Relaxed surfaces of Ta (P6/mmm)

Miller indices refer to the conventional cell with roughly a = 5.4 Å, c = 5.2 Å. A slab's termination, or an adsorbate's site, needn't be the most stable one. Unless it was free, the lattice is the bulk crystal's, which may come from another functional.

A (10-11) slab (Ta42, net moment 2.1 μB), relaxed in r2SCAN:
42
Lattice="5.3596 0 0 0 14.0145 0 0 0 25.3318" pbc="T T F"
Ta 1.284 1.807 7.661
Ta 4.076 1.807 7.661
Ta 0 12.847 8.437
Ta 2.68 5.424 8.462
Ta 0 4.006 8.958
Ta 2.68 10.796 9.004
Ta 0 7.171 9.065
Ta 2.68 13.98 9.087
Ta 2.68 7.931 9.843
Ta 2.68 2.918 9.919
Ta 0 9.995 9.912
Ta 0 0.965 10.085
Ta 1.332 5.548 10.918
Ta 4.027 5.548 10.918
Ta 1.35 12.447 10.936
Ta 4.01 12.447 10.936
Ta 0 2.964 11.801
Ta 2.68 9.786 11.766
Ta 2.68 0.906 12.097
Ta 0 7.974 12.059
Ta 2.68 3.972 12.657
Ta 0 10.9 12.675
Ta 0 13.966 13.235
Ta 2.68 6.899 13.273
Ta 2.68 11.909 13.531
Ta 0 5.087 13.566
Ta 1.33 2.425 14.396
Ta 4.03 2.425 14.396
Ta 1.347 9.325 14.414
Ta 4.012 9.325 14.414
Ta 2.68 13.908 15.247
Ta 2.68 4.878 15.419
Ta 0 11.955 15.413
Ta 0 6.942 15.489
Ta 0 0.893 16.245
Ta 0 4.076 16.328
Ta 2.68 7.701 16.266
Ta 2.68 10.867 16.373
Ta 2.68 2.025 16.895
Ta 0 9.448 16.87
Ta 1.396 13.065 17.671
Ta 3.964 13.065 17.671

A (10-12) slab (Ta70, net moment 3.2 μB), relaxed in r2SCAN:
70
Lattice="5.3596 0 0 0 21.3293 0 0 0 26.3237" pbc="T T F"
Ta 2.68 0.436 7.723
Ta 1.372 8.63 8.467
Ta 3.988 8.63 8.467
Ta 1.401 19.428 8.517
Ta 3.959 19.428 8.517
Ta 2.68 5.696 8.613
Ta 0 14.649 8.574
Ta 2.68 16.412 8.63
Ta 0 0.54 8.727
Ta 0 3.651 8.654
Ta 0 10.97 8.747
Ta 2.68 13.39 9.218
Ta 2.68 2.585 9.345
Ta 0 6.564 9.595
Ta 0 17.381 9.678
Ta 2.68 10.611 10.345
Ta 2.68 21.288 10.593
Ta 2.68 7.323 10.717
Ta 0 12.627 10.699
Ta 2.68 18.065 10.813
Ta 1.338 15.348 10.943
Ta 4.021 15.348 10.943
Ta 0 1.876 10.981
Ta 1.335 4.613 10.968
Ta 4.025 4.613 10.968
Ta 0 9.197 11.096
Ta 0 19.95 11.253
Ta 2.68 13.264 12.025
Ta 2.68 2.608 12.224
Ta 0 6.577 12.717
Ta 0 17.266 12.754
Ta 2.68 8.503 13
Ta 1.339 11.217 13.038
Ta 4.021 11.217 13.038
Ta 2.68 19.214 13.13
Ta 0 13.907 13.194
Ta 1.341 0.575 13.286
Ta 4.018 0.575 13.286
Ta 0 3.289 13.323
Ta 2.68 5.216 13.607
Ta 2.68 15.855 13.569
Ta 0 9.185 14.1
Ta 0 19.858 14.299
Ta 2.68 13.172 15.071
Ta 2.68 2.595 15.228
Ta 2.68 9.916 15.343
Ta 1.345 7.18 15.356
Ta 4.014 7.18 15.356
Ta 1.341 17.774 15.381
Ta 4.018 17.774 15.381
Ta 0 15.057 15.51
Ta 0 4.47 15.606
Ta 2.68 20.494 15.625
Ta 0 11.833 15.73
Ta 0 1.181 15.979
Ta 2.68 15.74 16.646
Ta 2.68 5.228 16.729
Ta 0 9.208 16.979
Ta 0 19.731 17.106
Ta 2.68 0.822 17.576
Ta 2.68 11.252 17.597
Ta 0 6.096 17.71
Ta 2.68 8.141 17.669
Ta 0 16.71 17.694
Ta 2.68 18.472 17.749
Ta 1.279 13.694 17.807
Ta 4.081 13.694 17.807
Ta 1.308 3.162 17.856
Ta 4.051 3.162 17.856
Ta 0 11.356 18.601

A (20-21) slab (Ta35, net moment 1.7 μB), relaxed in r2SCAN:
35
Lattice="5.3596 0 0 2.6798 11.4792 0 0 0 24.4786" pbc="T T F"
Ta 2.68 9.683 7.834
Ta 5.36 11.447 7.89
Ta 2.68 3.086 7.984
Ta 4.046 5.923 8.011
Ta 6.673 5.923 8.011
Ta 5.36 1.03 8.662
Ta 5.36 8.434 8.682
Ta 5.36 3.524 9.53
Ta 2.68 7.778 9.925
Ta 2.68 4.823 10.076
Ta 4.038 10.527 10.132
Ta 6.681 10.527 10.132
Ta 2.68 1.764 10.359
Ta 5.36 5.994 10.658
Ta 5.36 8.346 11.733
Ta 5.36 1.199 11.787
Ta 1.34 3.863 12.239
Ta 4.02 3.863 12.239
Ta 2.68 9.602 12.239
Ta 2.68 6.527 12.691
Ta 5.36 10.859 12.745
Ta 2.68 1.731 13.821
Ta 5.36 5.961 14.12
Ta 4.038 8.678 14.346
Ta 6.681 8.678 14.346
Ta 5.36 2.903 14.403
Ta 2.68 11.427 14.553
Ta 2.68 4.202 14.949
Ta 2.68 6.696 15.816
Ta 5.36 10.771 15.796
Ta 1.366 1.802 16.468
Ta 3.993 1.802 16.468
Ta 5.36 4.639 16.495
Ta 5.36 7.758 16.588
Ta 2.68 9.522 16.645

A (21-32) slab (Ta56, net moment 0.4 μB), relaxed in r2SCAN with the first 22 atoms held:
56
Lattice="7.5022 0 0 0.1558 11.9347 0 0 0 26.0822" pbc="T T F"
Ta 5.666 3.585 10.853
Ta 3.829 5.967 11.339
Ta 1.992 8.349 11.826
Ta 6.561 0.604 12.087
Ta 2.872 3.573 12.069
Ta 6.685 6.542 12.05
Ta 6.701 9.54 12.069
Ta 3.907 10.731 12.312
Ta 1.914 1.178 12.798
Ta 0.078 3.56 13.284
Ta 4.77 1.753 13.509
Ta 4.786 4.751 13.527
Ta 4.802 7.75 13.546
Ta 1.113 10.719 13.527
Ta 1.992 5.942 13.77
Ta 0.156 8.324 14.257
Ta 5.821 10.706 14.743
Ta 2.887 2.961 15.004
Ta 6.701 5.93 14.986
Ta 3.012 8.899 14.967
Ta 3.028 11.897 14.986
Ta 0.078 1.153 15.229
Ta 4.678 11.834 7.632
Ta 4.595 2.596 7.936
Ta 0.647 6.232 7.874
Ta 5.36 8.746 7.976
Ta 0.337 10.683 7.956
Ta 2.003 1.063 8.271
Ta 7.48 3.724 8.399
Ta 2.915 7.167 8.961
Ta 6.596 1.205 9.068
Ta 5.667 5.945 9.098
Ta 3.044 10.134 9.125
Ta 2.963 4.109 9.234
Ta 0.153 8.338 9.586
Ta 5.794 10.783 9.875
Ta 3.793 1.184 10.391
Ta 0.939 2.429 10.583
Ta 1.012 5.403 10.563
Ta 4.773 8.343 10.625
Ta 1.197 11.305 10.621
Ta 5.75 3.507 15.732
Ta 3.862 5.932 16.043
Ta 1.08 10.2 16.349
Ta 4.792 1.111 16.519
Ta 1.008 4.171 16.514
Ta 5.834 8.358 16.489
Ta 1.087 7.136 16.666
Ta 3.974 10.624 17.215
Ta 1.825 1.172 17.367
Ta 3.82 3.456 17.731
Ta 6.146 5.56 17.679
Ta 6.873 11.605 17.651
Ta 3.41 8.078 17.773
Ta 6.862 2.419 17.969
Ta 2.394 5.557 18.415

A (21-31) slab (Ta49, net moment 1.2 μB), relaxed in r2SCAN with the first 17 atoms held:
49
Lattice="7.5022 0 0 -2.0703 10.4618 0 0 0 26.1418" pbc="T T F"
Ta 4.63 1.491 11.204
Ta 1.837 0.308 11.482
Ta 0.786 7.583 11.631
Ta 2.716 3.172 12.036
Ta 5.432 8.402 12.036
Ta 2.576 9.221 12.442
Ta 3.595 6.035 12.591
Ta 0.801 4.852 12.868
Ta 5.51 3.669 13.145
Ta 6.529 0.483 13.295
Ta 3.673 1.302 13.7
Ta -1.113 6.533 13.7
Ta 0.817 2.121 14.106
Ta -0.234 9.396 14.255
Ta 4.475 8.213 14.532
Ta 1.681 7.03 14.809
Ta 2.7 3.844 14.959
Ta 2.976 5.142 7.938
Ta 4.012 9.244 7.934
Ta 5.573 6.225 8.137
Ta 0.625 0.873 8.504
Ta 0.029 4.082 8.5
Ta 5.499 1.695 8.553
Ta 0.969 7.011 8.59
Ta 2.539 2.409 9.349
Ta -1.068 8.593 9.397
Ta 1.661 9.85 9.422
Ta 3.601 7.367 9.93
Ta 4.648 4.115 9.972
Ta 1.793 5.071 10.331
Ta 4.436 10.262 10.421
Ta -1.068 5.869 10.791
Ta -0.111 2.666 10.938
Ta 2.642 9.917 15.344
Ta -0.165 4.661 15.468
Ta 4.478 5.537 15.729
Ta 5.5 2.39 15.809
Ta 2.699 1.132 16.156
Ta -2.033 10.334 16.465
Ta -1.14 7.216 16.597
Ta 0.673 2.655 17.152
Ta 3.563 8.055 17.182
Ta 0.857 8.943 17.183
Ta 1.787 5.668 17.295
Ta 3.462 3.339 17.744
Ta 4.916 0.669 17.877
Ta 6.147 4.398 17.899
Ta 1.97 0.714 18.611
Ta 4.246 5.945 18.599

A (11-21) slab (Ta70), relaxed in r2SCAN:
70
Lattice="7.5022 0 0 -3.5174 14.5863 0 0 0 26.834" pbc="T T F"
Ta -2.387 13.703 7.619
Ta 2.574 9.196 8.313
Ta 4.875 2.615 8.354
Ta 1.934 1.392 8.608
Ta 5.021 5.295 8.609
Ta 0.048 8.454 8.601
Ta 3.107 12.374 8.6
Ta -0.028 3.946 8.969
Ta 1.907 6.375 8.971
Ta -1.784 11.333 8.986
Ta 0.07 13.669 8.953
Ta 6.484 0.836 9.328
Ta 4.571 8.211 9.506
Ta 2.879 3.728 9.729
Ta 1.048 10.918 9.717
Ta -0.86 6.57 10.469
Ta -2.621 13.896 10.497
Ta 3.705 1.047 11.009
Ta 0.987 2.217 11.006
Ta 3.825 5.857 11.016
Ta -0.829 9.496 10.961
Ta 2.056 13.14 10.956
Ta 5.658 3.458 11.053
Ta 1.913 8.288 11.085
Ta 3.814 10.771 11.057
Ta -0.807 12.435 11.616
Ta 0.959 5.167 11.661
Ta 6.529 0.775 12.235
Ta 4.744 8.078 12.289
Ta 1.123 10.917 12.743
Ta 2.893 3.648 12.785
Ta 1.833 0.531 13.407
Ta 0 2.954 13.417
Ta 5.669 5.377 13.427
Ta 0.083 7.803 13.432
Ta -1.759 10.247 13.417
Ta 3.901 12.691 13.402
Ta 1.106 13.898 13.372
Ta 2.879 6.596 13.462
Ta 4.609 2.26 14.049
Ta 2.862 9.578 14.091
Ta -0.759 12.417 14.545
Ta 0.973 5.133 14.599
Ta 6.543 0.742 15.173
Ta 4.792 8.059 15.218
Ta 2.071 12.206 15.749
Ta 3.677 0.051 15.818
Ta 1.844 2.451 15.781
Ta 6.515 3.691 15.828
Ta 3.797 4.861 15.825
Ta 0.171 9.724 15.777
Ta 1.929 7.355 15.878
Ta 4.813 10.998 15.873
Ta -0.896 6.599 16.337
Ta -2.657 13.924 16.365
Ta 4.623 2.18 17.105
Ta 2.937 9.577 17.117
Ta -0.586 12.284 17.328
Ta 1.018 5.072 17.506
Ta -1.734 9.162 17.848
Ta 0.028 1.963 17.865
Ta 3.915 6.826 17.881
Ta 2.078 14.119 17.863
Ta 2.481 0.613 18.225
Ta 5.568 4.516 18.226
Ta 0.878 8.121 18.234
Ta 3.937 12.04 18.233
Ta 2.627 3.293 18.48
Ta 1.411 11.298 18.521
Ta -1.131 6.791 19.215

A (21-31) slab (Ta49, net moment 0.4 μB), relaxed in r2SCAN with the first 19 atoms held:
49
Lattice="7.5022 0 0 -2.0703 10.4618 0 0 0 26.5473" pbc="T T F"
Ta 2.576 9.221 11.183
Ta 3.595 6.035 11.332
Ta 0.801 4.852 11.61
Ta 5.51 3.669 11.887
Ta 6.529 0.483 12.036
Ta 3.673 1.302 12.442
Ta -1.113 6.533 12.442
Ta 0.817 2.121 12.847
Ta -0.234 9.396 12.996
Ta 4.475 8.213 13.274
Ta 1.681 7.03 13.551
Ta 2.7 3.844 13.7
Ta -0.156 4.663 14.106
Ta 2.56 9.893 14.106
Ta 4.49 5.482 14.511
Ta 5.51 2.296 14.66
Ta 2.716 1.112 14.938
Ta 5.354 10.39 15.215
Ta -1.129 7.205 15.364
Ta 5.339 1.879 7.503
Ta 2.474 1.988 8.24
Ta -0.713 8.564 8.367
Ta 1.876 9.85 8.392
Ta 4.34 4.164 8.913
Ta 1.647 5.082 8.934
Ta 3.615 7.417 8.894
Ta 4.627 10.381 8.977
Ta -0.184 2.748 9.672
Ta 6.255 5.764 9.739
Ta 4.673 1.501 10.004
Ta 1.864 0.244 10.297
Ta 0.833 7.47 10.333
Ta 5.461 8.413 10.669
Ta 2.619 3.16 10.786
Ta 0.831 2.818 15.732
Ta 3.532 8.013 15.844
Ta 0.678 8.924 16.129
Ta 1.692 5.75 16.176
Ta 3.644 3.232 16.706
Ta 6.363 4.491 16.711
Ta 4.724 0.153 16.925
Ta 1.842 0.986 17.572
Ta 6.647 1.784 17.598
Ta 4.305 5.949 17.555
Ta 5.475 9.049 17.692
Ta -0.285 6.831 18.075
Ta 1.326 3.967 18.177
Ta 2.407 7.781 18.269
Ta 0.461 9.335 18.978

A (21-32) slab (Ta56, net moment 0.3 μB), relaxed in r2SCAN with the first 21 atoms held:
56
Lattice="7.5022 0 0 0.1558 11.9347 0 0 0 26.8115" pbc="T T F"
Ta 0.078 3.56 11.583
Ta 4.77 1.753 11.807
Ta 4.786 4.751 11.826
Ta 4.802 7.75 11.844
Ta 1.113 10.719 11.826
Ta 1.992 5.942 12.069
Ta 0.156 8.324 12.555
Ta 5.821 10.706 13.041
Ta 2.887 2.961 13.303
Ta 6.701 5.93 13.284
Ta 3.012 8.899 13.266
Ta 3.028 11.897 13.284
Ta 0.078 1.153 13.527
Ta 5.743 3.535 14.013
Ta 3.907 5.917 14.5
Ta 4.786 1.141 14.743
Ta 1.097 4.11 14.724
Ta 1.113 7.108 14.743
Ta 1.129 10.107 14.761
Ta 5.821 8.299 14.986
Ta 3.985 10.681 15.472
Ta 6.455 1.305 7.643
Ta 5.709 10.963 8.272
Ta 0.964 2.369 8.856
Ta 3.977 1.218 9.038
Ta 4.352 8.566 9.043
Ta 1.306 11.324 8.994
Ta 1.176 5.402 9.273
Ta 5.845 3.417 9.4
Ta 3.881 6.034 9.584
Ta 6.693 9.51 10.249
Ta 2.901 3.612 10.302
Ta 1.958 8.301 10.306
Ta 6.635 0.556 10.46
Ta 6.726 6.428 10.467
Ta 3.973 10.742 10.693
Ta 1.925 1.209 11.094
Ta 1.952 1.11 15.969
Ta 6.626 5.371 16.178
Ta 3.058 8.31 16.168
Ta 6.701 2.281 16.255
Ta 6.781 11.189 16.294
Ta 3.816 3.523 16.437
Ta 2.018 5.891 16.988
Ta 0.21 8.333 17.232
Ta 4.625 0.696 17.5
Ta 1.028 3.479 17.743
Ta 4.806 6.611 17.678
Ta 2.258 10.687 17.726
Ta 5 9.507 17.854
Ta 0.136 0.784 18.347
Ta 5.73 3.626 18.49
Ta 2.679 1.625 18.827
Ta 7.393 6.004 18.823
Ta 2.596 7.946 18.837
Ta 3.206 4.612 19.046

A (11-23) slab (Ta56, net moment 1.5 μB), relaxed in r2SCAN with the first 21 atoms held:
56
Lattice="9.2832 0 0 4.6416 9.6016 0 0 0 26.2826" pbc="T T F"
Ta 3.094 1.435 11.113
Ta 6.189 1.435 11.113
Ta 6.962 6.236 11.113
Ta 11.604 6.236 11.113
Ta 9.283 8.093 11.507
Ta 9.283 5.114 11.845
Ta 9.283 2.134 12.184
Ta 2.321 3.992 12.578
Ta 6.962 3.992 12.578
Ta 6.189 8.793 12.578
Ta 12.378 8.793 12.578
Ta 4.642 5.85 12.972
Ta 4.642 2.87 13.311
Ta 9.283 9.492 13.649
Ta 2.321 1.748 14.043
Ta 6.962 1.748 14.043
Ta 7.736 6.549 14.043
Ta 10.83 6.549 14.043
Ta 9.283 3.606 14.437
Ta 9.283 0.626 14.776
Ta 4.642 7.248 15.114
Ta 9.283 2.61 7.756
Ta 4.642 9.053 7.883
Ta 2.24 1.259 8.138
Ta 7.044 1.259 8.138
Ta 3.234 5.737 8.55
Ta 6.049 5.737 8.55
Ta 4.642 2.728 8.71
Ta 9.283 9.582 8.808
Ta 9.283 6.281 9.286
Ta 7.006 8.51 9.604
Ta 11.561 8.51 9.604
Ta 7.673 3.619 9.772
Ta 10.893 3.619 9.772
Ta 9.283 0.765 10.032
Ta 4.642 7.425 10.38
Ta 4.642 4.321 10.725
Ta 6.934 9.06 15.48
Ta 11.632 9.06 15.48
Ta 3.092 4.307 15.559
Ta 6.191 4.307 15.559
Ta 4.642 1.4 15.888
Ta 9.283 7.967 16.12
Ta 9.283 5.102 16.645
Ta 1.633 2.053 16.803
Ta 7.65 2.053 16.803
Ta 6.915 6.854 17.136
Ta 11.651 6.854 17.136
Ta 4.642 8.974 17.352
Ta 4.642 5.626 17.836
Ta 4.642 2.957 17.979
Ta 7.894 9.547 18.096
Ta 10.672 9.547 18.096
Ta 2.13 4.344 18.291
Ta 7.153 4.344 18.291
Ta 9.283 6.962 18.672

A (10-10) slab (Ta21, net moment 1.5 μB), relaxed in r2SCAN with the first 7 atoms held:
21
Lattice="5.2495 0 0 0 5.3596 0 0 0 27.2776" pbc="T T F"
Ta 0 0 12.092
Ta 1.346 2.68 12.092
Ta 3.904 2.68 12.092
Ta 2.625 0 13.639
Ta 0 1.34 14.412
Ta 0 4.02 14.412
Ta 2.625 2.68 15.186
Ta 0 2.68 7.371
Ta 1.334 0 7.704
Ta 3.915 0 7.704
Ta 2.625 2.68 8.91
Ta 0 1.36 9.791
Ta 0 3.999 9.791
Ta 2.625 0 10.535
Ta 1.327 0 16.709
Ta 3.923 0 16.709
Ta 0 2.68 16.787
Ta 2.625 2.68 18.107
Ta 0 1.287 19.152
Ta 0 4.073 19.152
Ta 2.625 0 19.309

A (11-21) slab (Ta35, net moment 1.6 μB), relaxed in r2SCAN with the first 14 atoms held:
35
Lattice="7.5022 0 0 1.7587 7.2931 0 0 0 26.2222" pbc="T T F"
Ta 2.732 2.151 11
Ta 8.304 6.539 11.612
Ta 4.615 3.634 12.224
Ta 4.63 0.693 12.805
Ta 7.424 1.908 12.805
Ta 1.759 4.339 12.805
Ta 3.595 6.77 12.805
Ta 6.405 5.044 13.387
Ta 2.716 2.139 13.999
Ta 8.288 6.527 14.61
Ta 5.51 2.37 15.192
Ta 8.304 3.585 15.192
Ta 3.595 4.801 15.192
Ta 5.432 7.232 15.192
Ta 6.388 5.031 7.75
Ta 6.766 2.186 8.008
Ta 3.711 6.065 8.008
Ta 3.714 0.909 8.379
Ta 1.754 3.397 8.379
Ta 8.167 6.431 8.853
Ta 4.605 3.627 9.12
Ta 0.937 0.738 9.758
Ta 5.603 1.469 10.369
Ta 7.383 3.86 10.433
Ta 2.741 5.103 10.369
Ta 5.483 6.273 10.433
Ta 0.854 0.673 15.724
Ta 6.413 5.05 16.444
Ta 2.743 2.16 16.919
Ta 5.673 0.493 17.259
Ta 1.809 5.4 17.259
Ta 7.422 2.79 17.662
Ta 4.617 3.636 17.749
Ta 4.452 6.561 17.662
Ta 0.598 0.471 18.619

A (10-11) slab (Ta21, net moment 1.6 μB), relaxed in r2SCAN with the first 7 atoms held:
21
Lattice="5.3596 0 0 2.6798 7.0072 0 0 0 24.4844" pbc="T T F"
Ta 4.02 5.47 10.927
Ta 6.7 5.47 10.927
Ta 5.36 2.925 11.775
Ta 2.68 0.941 12.086
Ta 2.68 3.933 12.666
Ta 2.68 6.924 13.245
Ta 5.36 4.941 13.557
Ta 1.275 1.775 7.611
Ta 4.084 1.775 7.611
Ta 2.68 5.764 8.371
Ta 5.36 3.949 8.941
Ta 5.36 6.977 9.048
Ta 2.68 2.921 9.854
Ta 5.36 0.948 10.03
Ta 1.325 2.347 14.362
Ta 4.035 2.347 14.362
Ta 5.36 6.925 15.336
Ta 2.68 4.867 15.369
Ta 5.36 0.791 16.262
Ta 5.36 3.865 16.336
Ta 2.68 2.314 16.794
